Relaxed structures from a DFT study of interstitial H near the interface of amorphous HfO2 on amorphous SiO2

They can include metastable forms and reference structures, such as a clean host or a free molecule. Learned potentials proposed many of the starting structures, and made any amorphous part.

A periodic cell (HHf40O150Si35, net moment 1 μB), relaxed in r2SCAN:
226
Lattice="11 0 0 0 11 0 0 0 24.3671" pbc="T T T"
O 7.041 3.703 0.076
Si 7.994 2.383 0.193
Hf 8.049 7.36 0.163
Hf 3.328 10.772 0.221
O 1.219 3.275 0.567
O 0.82 8.742 0.588
O 7.018 1.269 0.925
Hf 4.342 7.61 0.902
O 9.309 2.809 1.087
Hf 10.605 4.617 1.157
O 6.255 8.016 1.23
O 1.653 0.28 1.268
O 9.047 8.726 1.407
Hf 10.828 10.419 1.397
O 8.727 5.838 1.502
Hf 7.264 10.093 1.481
O 3.996 0.903 1.867
O 3.456 9.291 1.873
O 9.007 0.154 1.982
Hf 2.242 2.113 2.07
O 0.662 5.873 2.284
O 4.163 3.388 2.52
O 3.451 6.714 2.472
Hf 5.657 1.964 2.698
O 0.161 1.387 2.905
O 5.841 10.802 2.93
O 7.379 3.023 2.978
O 0.204 9.146 3.012
Hf 9.24 1.888 3.112
O 9.823 4.127 3.235
Hf 7.91 4.979 3.225
Hf 1.633 7.64 3.212
O 7.541 9.136 3.302
O 1.514 3.461 3.409
Hf 9.338 8.286 3.414
Hf 3.732 10.465 3.499
O 5.986 5.508 3.638
Hf 4.016 5.097 3.675
O 2.548 1.014 3.918
Hf 0.395 4.991 4.335
O 8.357 6.671 4.343
O 8.177 0.596 4.365
O 10.925 7.106 4.404
O 2.757 8.766 4.46
O 5.357 1.7 4.629
O 2.199 5.986 4.587
Hf 6.678 10.098 4.851
Hf 1.124 1.973 4.995
O 10.005 2.319 5.169
O 4.689 10.182 5.22
O 3.885 3.889 5.317
O 9.277 9.098 5.312
O 7.656 4.426 5.449
O 6.153 8.17 5.448
O 4.484 6.291 5.575
O 0.293 0.156 5.687
Hf 6.548 6.22 5.715
O 1.281 3.877 5.823
O 10.188 5.3 6.034
Hf 9.208 0.333 6.075
Hf 4.125 8.371 6.126
Hf 9.836 7.304 6.218
Hf 4.456 2.206 6.339
O 2.431 1.642 6.612
Hf 9.098 3.612 6.579
Hf 2.761 5.158 6.585
O 7.302 10.644 6.699
O 8.059 6.804 7.067
O 0.471 8.036 7.128
O 8.383 1.828 7.151
Hf 0.831 10.077 7.239
O 2.782 9.719 7.342
O 3.157 7.026 7.447
O 4.892 0.563 7.529
O 5.927 2.89 7.585
O 9.804 10.307 7.763
O 3.431 3.689 7.932
O 5.088 8.745 7.888
O 0.003 3.049 7.997
O 1.264 5.504 8.031
O 5.844 5.772 8.051
Hf 6.774 0.977 8.223
Hf 1.832 2.248 8.496
O 8.799 4.244 8.487
O 0.888 0.467 8.692
Hf 1.678 7.41 8.795
Hf 4.029 10.338 8.94
Hf 7.799 6.04 8.95
Hf 5.12 4.008 9.23
Hf 10.827 4.63 9.23
O 9.798 6.497 9.254
Hf 4.909 7.368 9.329
O 3.332 1.273 9.492
O 8.438 1.123 9.644
O 0.432 8.942 9.581
O 6.1 10.447 9.588
O 3.192 8.485 9.661
Hf 10.091 10.804 9.732
O 6.941 7.6 9.809
O 3.804 5.782 9.909
O 5.971 2.204 10.04
O 6.873 4.635 10.189
O 1.392 3.536 10.264
O 1.079 6.273 10.502
Hf 7.979 2.917 10.568
O 9.063 9.268 10.651
O 9.843 3.708 10.89
Hf 10.417 7.679 10.894
O 3.997 3.636 11.002
Hf 7.056 9.357 10.993
O 10.833 0.905 11.144
O 5.128 8.324 11.288
O 3.893 10.578 11.253
Hf 4.197 1.663 11.379
Hf 2.6 5.064 11.438
Hf 0.275 2.621 11.887
O 8.989 6.641 11.911
Si 4.184 9.3 12.197
O 7.348 10.893 12.164
O 2.372 1.883 12.325
O 7.849 2.442 12.433
O 0.359 7.939 12.576
O 5.429 1.562 12.899
Si 6.996 1.193 13.044
O 1.045 4.356 12.962
O 3.494 5.917 12.983
O 7.272 8.218 12.984
O 2.935 8.692 13.02
Si 8.408 7.067 13.333
O 5.219 9.747 13.401
Si 1.852 1.435 13.831
O 0.326 1.92 13.771
O 1.989 10.865 14.004
Si 0.069 7.636 14.125
Si 6.17 8.68 14.148
O 7.719 5.878 14.176
O 9.658 4.176 14.251
O 9.465 7.817 14.316
Si 0.255 4.584 14.411
Si 4.326 6.053 14.354
O 5.365 7.318 14.406
Si 2.321 9.357 14.381
O 7.433 0.927 14.579
O 5.074 4.626 14.585
O 0.443 6.166 14.636
O 2.797 2.188 14.881
O 0.985 8.666 14.954
Si 8.418 4.768 15.14
O 7.043 9.394 15.308
O 3.414 9.315 15.57
O 7.23 3.819 15.737
O 3.463 6.308 15.723
O 0.713 3.906 15.804
Si 7.655 10.867 15.756
Si 5.611 3.925 15.953
O 4.948 2.47 16.252
O 9.201 10.922 16.268
Si 3.398 2.023 16.369
O 9.155 5.446 16.409
O 0.303 1.461 16.848
O 3.098 0.536 16.896
Si 3.361 9.965 17.049
O 6.818 0.299 17.062
Si 0.898 2.974 17.107
O 5.066 4.85 17.192
Si 4.198 6.233 17.175
O 2.502 2.948 17.359
O 5.316 7.38 17.424
Si 10.009 0.681 17.462
O 4.757 9.858 17.772
Si 8.945 5.74 17.974
O 2.35 9.113 17.977
O 9.152 1.835 18.247
O 7.621 6.576 18.18
Si 6.17 10.398 18.214
O 3.093 6.516 18.326
O 0.166 3.5 18.463
O 10.203 6.579 18.518
H 6.324 2.971 18.56
Si 6.444 7.546 18.574
O 7.024 9.061 18.551
O 10.388 10.607 18.619
O 8.725 4.371 18.794
Si 2.598 7.905 19.042
Si 9.7 3.128 19.072
O 5.983 0.291 19.525
O 1.224 7.613 19.774
Si 10.68 7.244 19.903
O 5.904 7.131 20.049
Si 9.902 10.22 20.121
O 3.651 8.396 20.187
O 9.876 8.612 20.246
O 8.425 10.783 20.443
Si 7.028 0.533 20.711
O 9.693 2.883 20.687
O 7.218 2.119 20.831
O 10.481 6.175 21.111
Si 4.729 7.568 21.077
O 10.91 10.904 21.192
Si 8.382 2.878 21.649
O 3.943 6.292 21.689
O 7.835 4.35 22.019
O 6.344 10.988 22.058
O 5.417 8.507 22.229
O 0.994 1.881 22.603
O 1.033 7.514 22.645
Si 0.43 0.343 22.651
O 5.214 4.24 22.656
Si 10.665 6.582 22.673
O 2.603 4.125 22.771
Si 3.886 5.156 22.862
Si 6.147 9.728 23.014
O 1.733 10.293 22.965
O 8.566 2.066 23.058
Si 6.698 4.646 23.15
O 9.424 7.453 23.158
Si 1.984 2.813 23.508
O 6.775 6.178 23.569
Si 1.597 8.69 23.565
O 10.776 5.331 23.706
O 3.197 8.625 23.847
O 7.516 9.338 23.788
O 10.451 0.043 23.871
O 3.118 1.804 24.087
O 3.937 5.933 24.271
O 5.28 10.251 24.302

A periodic cell (HHf40O150Si35, net moment 1 μB), relaxed in r2SCAN:
226
Lattice="11 0 0 0 11 0 0 0 24.3671" pbc="T T T"
O 6.998 3.762 0.083
Hf 8.015 7.427 0.143
Si 7.925 2.424 0.203
Hf 3.287 10.816 0.247
O 0.759 8.782 0.517
O 1.162 3.336 0.584
Hf 4.307 7.655 0.92
O 6.955 1.324 0.967
O 9.262 2.86 1.062
Hf 10.555 4.694 1.127
O 6.224 8.067 1.212
O 1.589 0.31 1.267
Hf 10.775 10.419 1.331
O 9.021 8.779 1.399
O 8.691 5.901 1.491
Hf 7.235 10.149 1.49
O 8.987 0.211 1.95
O 3.952 0.93 1.895
O 3.405 9.329 1.888
Hf 2.189 2.141 2.083
O 0.631 5.916 2.273
O 4.151 3.422 2.533
O 3.429 6.755 2.494
Hf 5.628 2 2.717
O 0.152 1.481 2.923
O 5.808 10.828 2.94
O 7.354 3.061 2.992
O 0.185 9.166 2.975
Hf 9.226 1.934 3.101
O 9.802 4.172 3.212
Hf 7.881 5.018 3.213
Hf 1.618 7.674 3.235
O 7.529 9.177 3.299
O 1.532 3.516 3.43
Hf 9.323 8.316 3.41
Hf 3.702 10.499 3.522
O 5.961 5.543 3.64
Hf 3.987 5.12 3.688
O 2.517 1.044 3.934
Hf 0.376 5.021 4.33
O 8.336 6.7 4.338
O 8.174 0.624 4.358
O 10.907 7.14 4.408
O 2.724 8.805 4.485
O 2.177 6.019 4.603
O 5.343 1.716 4.652
Hf 6.659 10.13 4.854
Hf 1.105 2.017 5.012
O 9.986 2.362 5.172
O 4.67 10.204 5.233
O 3.875 3.912 5.336
O 9.27 9.122 5.309
O 7.63 4.454 5.447
O 6.139 8.199 5.444
O 4.467 6.318 5.586
O 0.278 0.193 5.693
Hf 6.532 6.249 5.714
O 1.26 3.912 5.834
O 10.167 5.326 6.026
Hf 9.195 0.363 6.077
Hf 4.11 8.393 6.139
Hf 9.821 7.33 6.224
Hf 4.445 2.227 6.364
O 2.419 1.663 6.629
Hf 9.071 3.642 6.572
Hf 2.746 5.173 6.604
O 7.295 10.667 6.699
O 8.046 6.819 7.072
O 0.457 8.061 7.138
O 8.374 1.851 7.159
Hf 0.825 10.104 7.236
O 2.774 9.733 7.351
O 4.887 0.576 7.543
O 3.155 7.036 7.475
O 5.92 2.9 7.611
O 9.801 10.332 7.77
O 5.083 8.758 7.891
O 0.014 3.052 8.017
O 3.422 3.703 7.953
O 1.246 5.522 8.039
O 5.834 5.77 8.065
Hf 6.771 0.989 8.238
Hf 1.83 2.251 8.523
O 8.808 4.258 8.483
O 0.892 0.464 8.715
Hf 1.658 7.426 8.81
Hf 7.794 6.035 8.955
Hf 4.029 10.344 8.951
Hf 10.823 4.631 9.244
Hf 5.114 4.011 9.26
O 9.794 6.502 9.262
Hf 4.894 7.362 9.319
O 3.338 1.278 9.513
O 0.417 8.944 9.613
O 6.104 10.447 9.593
O 8.432 1.123 9.659
O 3.18 8.491 9.666
O 6.933 7.597 9.8
Hf 10.092 10.792 9.751
O 3.811 5.776 9.944
O 5.967 2.201 10.068
O 6.881 4.623 10.199
O 1.39 3.542 10.291
O 1.077 6.27 10.51
Hf 7.975 2.898 10.61
O 9.055 9.252 10.667
O 9.836 3.702 10.906
Hf 10.405 7.66 10.916
O 3.995 3.632 11.038
Hf 7.047 9.338 10.993
O 10.809 0.909 11.165
O 5.119 8.3 11.27
O 3.91 10.57 11.257
Hf 4.203 1.655 11.401
Hf 2.596 5.062 11.468
Hf 0.276 2.622 11.91
O 8.991 6.58 11.912
Si 4.176 9.272 12.181
O 7.356 10.851 12.189
O 2.362 1.853 12.321
O 7.851 2.402 12.471
O 0.356 7.863 12.6
O 5.434 1.522 12.922
O 1.053 4.339 13.007
O 3.479 5.881 13.042
O 7.255 8.128 12.96
O 2.906 8.666 12.967
Si 6.999 1.145 13.075
Si 8.404 6.995 13.335
O 5.221 9.68 13.39
Si 1.855 1.393 13.828
O 0.344 1.93 13.799
O 1.919 10.815 13.962
Si 6.166 8.603 14.127
O 7.742 5.807 14.203
Si 0.057 7.576 14.151
O 9.685 4.122 14.331
O 9.451 7.763 14.316
Si 2.286 9.316 14.335
Si 4.324 5.995 14.405
O 5.366 7.255 14.438
Si 0.281 4.532 14.479
O 7.424 0.844 14.612
O 5.077 4.566 14.615
O 0.436 6.121 14.699
O 2.874 2.079 14.856
O 0.979 8.617 14.958
Si 8.446 4.728 15.205
O 7.075 9.289 15.275
O 3.42 9.271 15.479
Si 7.793 10.711 15.685
O 7.249 3.781 15.785
O 3.497 6.245 15.798
O 0.754 3.884 15.887
Si 5.633 3.856 15.967
O 9.39 10.711 16.015
O 5.043 2.364 16.235
Si 3.486 1.926 16.342
O 9.147 5.436 16.475
O 0.446 1.362 16.719
O 3.199 0.454 16.907
Si 3.487 9.885 16.963
O 7.155 0.107 17.128
Si 0.997 2.857 17.117
Si 10.027 0.706 17.166
O 5.066 4.722 17.236
O 2.613 2.876 17.31
Si 4.217 6.116 17.253
O 9.09 2.017 17.38
H 8.141 1.904 17.474
O 4.977 9.769 17.478
O 5.349 7.234 17.563
O 2.522 9.04 17.938
Si 9.061 5.758 18.044
Si 6.299 10.249 18.185
O 3.099 6.417 18.393
O 7.628 6.361 18.361
O 10.224 6.81 18.436
O 0.393 3.168 18.579
O 10.227 10.879 18.553
Si 6.479 7.384 18.711
O 7.052 8.902 18.675
O 9.202 4.468 18.987
Si 2.675 7.862 19.043
O 5.992 0.216 19.43
Si 10.475 3.806 19.759
Si 10.708 7.419 19.849
O 1.279 7.678 19.772
Si 9.889 10.409 20.058
O 5.938 7.013 20.196
O 3.747 8.384 20.156
O 9.958 8.806 20.16
O 8.396 10.837 20.478
Si 6.969 0.549 20.663
O 7.183 2.138 20.74
O 9.741 2.81 20.855
O 10.93 0.053 21.123
O 10.396 6.367 21.061
Si 4.742 7.561 21.139
Si 8.327 2.847 21.641
O 3.87 6.348 21.753
O 6.248 0.021 22.001
O 7.804 4.333 22
O 5.401 8.532 22.276
Si 0.426 0.414 22.609
O 1.002 1.946 22.608
O 5.191 4.29 22.646
Si 10.624 6.692 22.643
O 1.023 7.573 22.595
O 2.578 4.178 22.813
Si 3.865 5.194 22.903
O 1.724 10.351 22.928
Si 6.105 9.796 23.015
O 8.402 2.028 23.061
Si 6.683 4.68 23.131
O 9.408 7.579 23.158
Si 1.954 2.872 23.546
O 6.796 6.218 23.518
Si 1.577 8.748 23.52
O 10.72 5.421 23.662
O 10.433 0.093 23.813
O 7.481 9.428 23.792
O 3.166 8.67 23.857
O 3.076 1.87 24.157
O 3.951 5.957 24.318
O 5.237 10.328 24.297

A periodic cell (HHf40O150Si35, net moment 1 μB), relaxed in r2SCAN:
226
Lattice="11 0 0 0 11 0 0 0 24.3671" pbc="T T T"
Si 8 2.368 0.191
Hf 8.076 7.34 0.17
Hf 3.341 10.775 0.224
O 1.267 3.26 0.549
O 0.814 8.751 0.542
O 7.011 1.27 0.903
Hf 4.338 7.601 0.911
O 9.319 2.788 1.061
O 1.644 0.302 1.226
Hf 10.6 4.605 1.157
O 6.266 7.963 1.181
O 8.736 5.785 1.44
O 9.055 8.714 1.398
Hf 10.838 10.408 1.371
Hf 7.28 10.088 1.483
O 3.992 0.905 1.858
O 3.478 9.296 1.856
O 9.02 0.152 1.964
Hf 2.25 2.121 2.092
O 0.642 5.889 2.246
O 4.177 3.378 2.516
O 3.438 6.694 2.458
Hf 5.659 1.956 2.708
O 0.175 1.436 2.903
O 7.378 3.027 2.924
O 5.84 10.802 2.92
O 0.22 9.167 2.999
Hf 9.245 1.895 3.114
O 9.831 4.1 3.226
Hf 7.929 4.975 3.22
Hf 1.623 7.605 3.23
O 7.531 9.127 3.281
O 1.574 3.501 3.402
Hf 9.363 8.33 3.435
Hf 3.719 10.454 3.507
O 5.988 5.511 3.602
Hf 4.022 5.087 3.684
O 2.542 1.009 3.917
O 8.169 0.599 4.346
Hf 0.412 5.018 4.307
O 8.354 6.684 4.343
O 10.92 7.124 4.405
O 2.772 8.771 4.454
O 5.37 1.708 4.638
O 2.234 5.99 4.611
Hf 6.68 10.103 4.841
Hf 1.103 2.01 4.975
O 9.971 2.292 5.178
O 4.691 10.192 5.221
O 3.887 3.889 5.326
O 9.237 9.13 5.335
O 7.648 4.41 5.42
O 6.159 8.19 5.437
O 4.516 6.296 5.576
O 0.284 0.165 5.664
Hf 6.574 6.237 5.651
O 1.284 3.868 5.84
O 10.172 5.286 6.025
Hf 9.197 0.339 6.071
Hf 4.134 8.366 6.118
Hf 9.823 7.297 6.194
Hf 4.45 2.21 6.341
O 2.429 1.633 6.602
Hf 9.085 3.615 6.563
Hf 2.737 5.166 6.576
O 7.286 10.654 6.696
O 8.043 6.771 7.067
O 0.445 8.054 7.137
O 8.371 1.83 7.161
Hf 0.831 10.093 7.207
O 2.778 9.717 7.337
O 3.135 7.035 7.437
O 4.883 0.564 7.534
O 5.918 2.89 7.6
O 9.81 10.323 7.764
O 3.419 3.688 7.944
O 5.082 8.74 7.892
O 10.993 3.041 8.016
O 1.24 5.516 8.051
O 5.801 5.765 8.114
Hf 6.771 0.971 8.218
Hf 1.827 2.249 8.465
O 8.79 4.237 8.484
O 0.898 0.452 8.69
Hf 1.662 7.424 8.792
Hf 7.771 6.017 8.945
Hf 4.01 10.34 8.928
Hf 5.104 4.009 9.229
Hf 10.81 4.628 9.232
O 9.753 6.474 9.326
Hf 4.899 7.368 9.332
O 3.317 1.276 9.496
O 0.408 8.932 9.619
O 6.09 10.436 9.589
O 8.427 1.096 9.655
O 3.181 8.492 9.665
Hf 10.102 10.776 9.729
O 6.933 7.583 9.832
O 3.773 5.796 9.924
O 5.955 2.191 10.056
O 6.872 4.611 10.203
O 1.388 3.546 10.274
O 1.065 6.291 10.523
Hf 7.971 2.896 10.563
O 9.048 9.255 10.666
O 9.834 3.689 10.899
Hf 10.401 7.665 10.922
O 3.986 3.643 11.013
Hf 7.044 9.354 10.979
O 10.83 0.887 11.151
O 5.12 8.322 11.308
O 3.886 10.584 11.26
Hf 4.197 1.669 11.362
Hf 2.584 5.072 11.424
Hf 0.278 2.61 11.859
O 9.018 6.624 12.026
Si 4.17 9.305 12.197
O 7.315 10.871 12.192
O 2.372 1.878 12.341
O 7.831 2.431 12.437
O 0.336 7.99 12.612
O 5.403 1.565 12.914
O 1.015 4.37 12.947
Si 6.967 1.189 13.039
O 3.464 5.906 13.01
O 7.257 8.209 13.023
O 2.914 8.7 13.018
Si 8.41 7.097 13.413
O 5.186 9.746 13.424
Si 1.829 1.431 13.828
O 0.316 1.957 13.776
O 1.904 10.857 14.017
Si 0.044 7.661 14.147
Si 6.14 8.681 14.157
O 9.632 4.138 14.274
O 7.744 5.924 14.32
Si 0.229 4.582 14.375
Si 4.311 6.044 14.362
O 5.343 7.314 14.431
O 9.449 7.886 14.393
Si 2.295 9.358 14.373
O 7.395 0.942 14.589
O 5.072 4.616 14.598
O 0.351 6.164 14.636
O 2.773 2.144 14.915
O 1.002 8.631 15.002
Si 8.406 4.716 15.163
O 7.006 9.402 15.331
O 3.402 9.35 15.554
Si 7.63 10.874 15.745
O 7.216 3.775 15.756
O 0.726 3.941 15.782
O 3.475 6.278 15.758
Si 5.594 3.895 15.951
O 9.191 10.943 16.24
O 4.931 2.448 16.279
Si 3.379 2.004 16.396
O 9.172 5.263 16.512
O 0.276 1.505 16.845
O 3.089 0.534 16.978
Si 3.364 9.957 17.042
O 6.849 0.308 17.092
Si 0.894 3.009 17.067
O 5.095 4.809 17.22
Si 4.233 6.197 17.191
Si 9.986 0.703 17.424
O 2.482 2.955 17.373
O 5.381 7.324 17.426
O 4.791 9.814 17.704
Si 9.023 5.829 17.97
O 2.375 9.09 17.982
O 9.127 1.893 18.212
Si 6.172 10.38 18.202
O 7.687 6.576 18.274
O 0.121 3.579 18.415
O 3.148 6.501 18.354
O 10.303 6.582 18.513
Si 6.458 7.543 18.602
O 7.039 9.049 18.553
O 10.369 10.663 18.603
O 8.75 4.443 18.999
Si 9.771 3.058 19.112
Si 2.659 7.899 19.051
O 5.954 0.245 19.528
H 8.248 4.662 19.817
O 1.298 7.598 19.808
Si 10.755 7.261 19.927
O 5.939 7.095 20.067
Si 9.916 10.235 20.108
O 3.727 8.415 20.165
O 9.933 8.624 20.194
O 8.416 10.734 20.416
Si 7.019 0.484 20.698
O 9.744 2.821 20.701
O 7.273 2.071 20.756
O 10.478 6.178 21.097
Si 4.759 7.568 21.095
O 10.913 10.937 21.164
Si 8.405 2.78 21.657
O 3.939 6.306 21.675
O 7.866 4.294 21.868
O 6.357 10.993 22.065
O 5.455 8.515 22.217
O 5.263 4.262 22.549
Si 0.456 0.343 22.638
O 1.014 1.883 22.581
O 1.057 7.497 22.617
Si 10.69 6.568 22.684
O 2.649 4.112 22.753
Si 3.924 5.148 22.839
O 1.746 10.279 22.916
O 8.572 2.002 23.049
Si 6.748 4.652 23.049
Si 6.171 9.727 23.031
O 9.464 7.46 23.158
O 6.882 6.182 23.417
Si 2.026 2.797 23.496
Si 1.613 8.685 23.537
O 10.803 5.291 23.665
O 10.457 0.038 23.835
O 3.209 8.608 23.828
O 7.545 9.34 23.782
O 3.172 1.769 24.003
O 4.022 5.914 24.247
O 7.089 3.701 24.325
O 5.297 10.241 24.305

A periodic cell (HHf40O150Si35, charge -1), relaxed in r2SCAN:
226
Lattice="11 0 0 0 11 0 0 0 24.3671" pbc="T T T"
Hf 3.413 10.726 0.132
Si 8.012 2.395 0.219
Hf 7.882 7.284 0.259
O 1.158 3.252 0.541
O 6.824 3.54 0.489
Hf 4.414 7.436 0.695
O 7.144 1.156 0.929
O 1.028 8.618 0.868
Hf 10.581 4.574 1.128
O 9.314 2.769 1.172
O 6.231 8.234 1.211
O 1.788 0.234 1.369
O 8.988 8.568 1.396
O 8.685 5.752 1.488
Hf 7.341 10.073 1.463
Hf 10.96 10.478 1.539
O 4.119 0.923 1.749
O 3.729 9.3 1.684
Hf 2.375 2.143 1.981
O 9.098 0.051 2.081
O 0.67 5.839 2.235
O 3.517 6.681 2.34
O 4.201 3.397 2.473
Hf 5.732 1.97 2.613
O 0.193 1.292 2.921
O 5.908 10.822 2.89
Hf 1.607 7.621 3.027
Hf 9.268 1.841 3.136
O 7.446 2.962 3.086
O 0.173 9.158 3.084
O 9.862 4.114 3.247
Hf 7.942 4.919 3.241
O 1.54 3.426 3.343
O 7.559 9.136 3.331
Hf 3.793 10.435 3.348
Hf 9.333 8.277 3.421
Hf 4.056 5.122 3.619
O 6.034 5.506 3.621
O 2.659 1.04 3.842
Hf 0.45 4.97 4.287
O 8.379 6.652 4.341
O 10.954 7.071 4.347
O 2.809 8.73 4.26
O 8.196 0.574 4.388
O 2.253 5.965 4.499
O 5.423 1.697 4.57
Hf 6.677 10.128 4.834
Hf 1.193 1.933 4.914
O 4.675 10.177 5.13
O 10.051 2.284 5.158
O 3.94 3.887 5.272
O 9.327 9.072 5.335
O 6.169 8.183 5.433
O 7.69 4.423 5.473
O 4.515 6.293 5.524
O 0.341 0.136 5.667
Hf 6.584 6.234 5.688
O 1.337 3.845 5.771
O 10.247 5.269 6.009
Hf 4.132 8.371 6.04
Hf 9.248 0.306 6.07
Hf 9.891 7.27 6.185
Hf 4.508 2.19 6.256
Hf 2.802 5.14 6.525
O 2.485 1.631 6.564
Hf 9.153 3.593 6.556
O 7.334 10.627 6.695
O 8.106 6.798 7.047
O 8.423 1.815 7.137
O 0.518 8.011 7.1
Hf 0.864 10.055 7.218
O 2.819 9.713 7.268
O 3.174 7.019 7.38
O 4.927 0.55 7.478
O 5.957 2.874 7.545
O 5.103 8.726 7.828
O 9.847 10.3 7.761
O 3.47 3.691 7.897
O 0.055 3.033 7.99
O 1.313 5.475 8.004
O 5.879 5.769 8.023
Hf 6.803 0.973 8.193
Hf 1.889 2.24 8.443
O 8.848 4.226 8.477
O 0.951 0.453 8.667
Hf 1.724 7.381 8.752
Hf 7.849 6.034 8.919
Hf 4.058 10.332 8.881
Hf 5.161 3.995 9.183
Hf 10.881 4.615 9.218
O 9.851 6.487 9.222
Hf 4.945 7.371 9.286
O 3.383 1.27 9.47
O 0.486 8.928 9.543
O 6.11 10.432 9.547
O 8.487 1.11 9.618
O 3.227 8.486 9.607
Hf 10.14 10.805 9.718
O 6.971 7.591 9.776
O 3.829 5.791 9.88
O 6.022 2.199 10.004
O 6.913 4.63 10.15
O 1.449 3.525 10.261
Hf 8.037 2.921 10.514
O 1.122 6.254 10.477
O 9.111 9.256 10.619
O 9.903 3.691 10.876
Hf 10.483 7.677 10.861
Hf 7.093 9.347 10.944
O 4.052 3.636 10.971
O 10.901 0.895 11.131
O 5.149 8.335 11.273
O 3.909 10.58 11.265
Hf 4.241 1.658 11.36
Hf 2.648 5.055 11.412
Hf 0.335 2.611 11.89
O 9.057 6.621 11.855
O 7.387 10.9 12.078
Si 4.234 9.316 12.215
O 2.448 1.907 12.362
O 7.906 2.447 12.38
O 0.439 7.953 12.539
O 5.493 1.563 12.869
O 7.324 8.203 12.906
Si 7.063 1.19 12.982
O 1.064 4.344 12.984
O 3.511 5.926 12.971
O 3.031 8.719 13.121
Si 8.467 7.06 13.268
O 5.306 9.759 13.391
O 0.376 1.89 13.768
Si 1.92 1.47 13.873
O 7.733 5.881 14.086
Si 0.14 7.661 14.09
Si 6.247 8.658 14.097
O 2.136 10.912 14.09
O 9.524 7.817 14.243
O 9.671 4.204 14.254
Si 4.339 6.081 14.345
Si 0.27 4.607 14.428
O 5.415 7.317 14.364
O 7.563 0.884 14.486
Si 2.418 9.395 14.483
O 5.052 4.643 14.605
O 0.501 6.191 14.617
O 2.797 2.283 14.942
O 1.037 8.698 14.942
Si 8.414 4.814 15.108
O 7.163 9.331 15.239
O 7.228 3.867 15.724
O 3.504 6.397 15.721
O 3.452 9.355 15.738
Si 7.651 10.841 15.697
O 0.663 3.959 15.859
Si 5.614 4.001 15.992
O 9.113 5.6 16.329
O 4.895 2.597 16.386
O 9.12 10.91 16.383
Si 3.347 2.113 16.454
O 6.574 0.275 16.8
O 3.065 0.604 16.939
O 0.213 1.524 16.854
Si 0.796 3.027 17.18
O 5.162 5.013 17.197
Si 4.25 6.368 17.175
Si 3.362 10.051 17.211
O 2.406 2.997 17.438
O 5.321 7.566 17.425
Si 9.952 0.733 17.52
Si 8.922 5.831 17.912
O 7.684 6.794 18.145
O 2.357 9.167 18.125
O 4.67 10.073 18.115
Si 6.172 10.593 18.192
O 9.04 1.858 18.261
O 3.142 6.589 18.334
O 0.029 3.505 18.534
O 10.239 6.547 18.5
O 7.019 9.247 18.538
O 8.614 4.429 18.615
Si 6.474 7.717 18.569
O 10.46 10.692 18.658
Si 9.506 3.183 19.113
Si 2.61 7.915 19.142
O 6.349 0.704 19.318
O 1.22 7.573 19.825
Si 10.661 7.239 19.891
O 5.946 7.227 20.026
Si 9.955 10.228 20.133
O 9.838 8.613 20.15
O 3.63 8.29 20.362
H 7.132 3.717 20.465
O 8.579 10.945 20.494
Si 7.07 0.446 20.739
O 9.347 2.978 20.707
O 10.423 6.198 21.113
Si 4.757 7.387 21.119
O 0.003 10.707 21.269
O 6.313 10.174 21.388
O 4.048 5.989 21.547
O 6.919 1.742 21.622
Si 7.893 3.136 21.614
O 7.494 4.556 22.543
O 5.422 8.069 22.479
O 0.878 1.768 22.633
O 2.397 4.005 22.593
Si 0.377 0.225 22.737
Si 10.467 6.583 22.688
Si 3.659 5.033 22.825
O 0.721 7.662 22.778
Si 6.147 9.525 22.831
O 8.602 2.46 23.113
O 4.934 4.068 23.099
O 9.068 7.244 23.087
O 1.698 10.236 23.139
Si 1.858 2.75 23.468
Si 6.356 4.571 23.666
O 10.723 5.36 23.718
Si 1.581 8.621 23.713
O 7.473 9.335 23.746
O 3.194 8.544 23.783
O 5.203 10.457 23.751
O 10.423 10.907 23.977
O 3.024 1.819 24.107
O 3.418 5.954 24.106
O 6.186 6.047 24.357
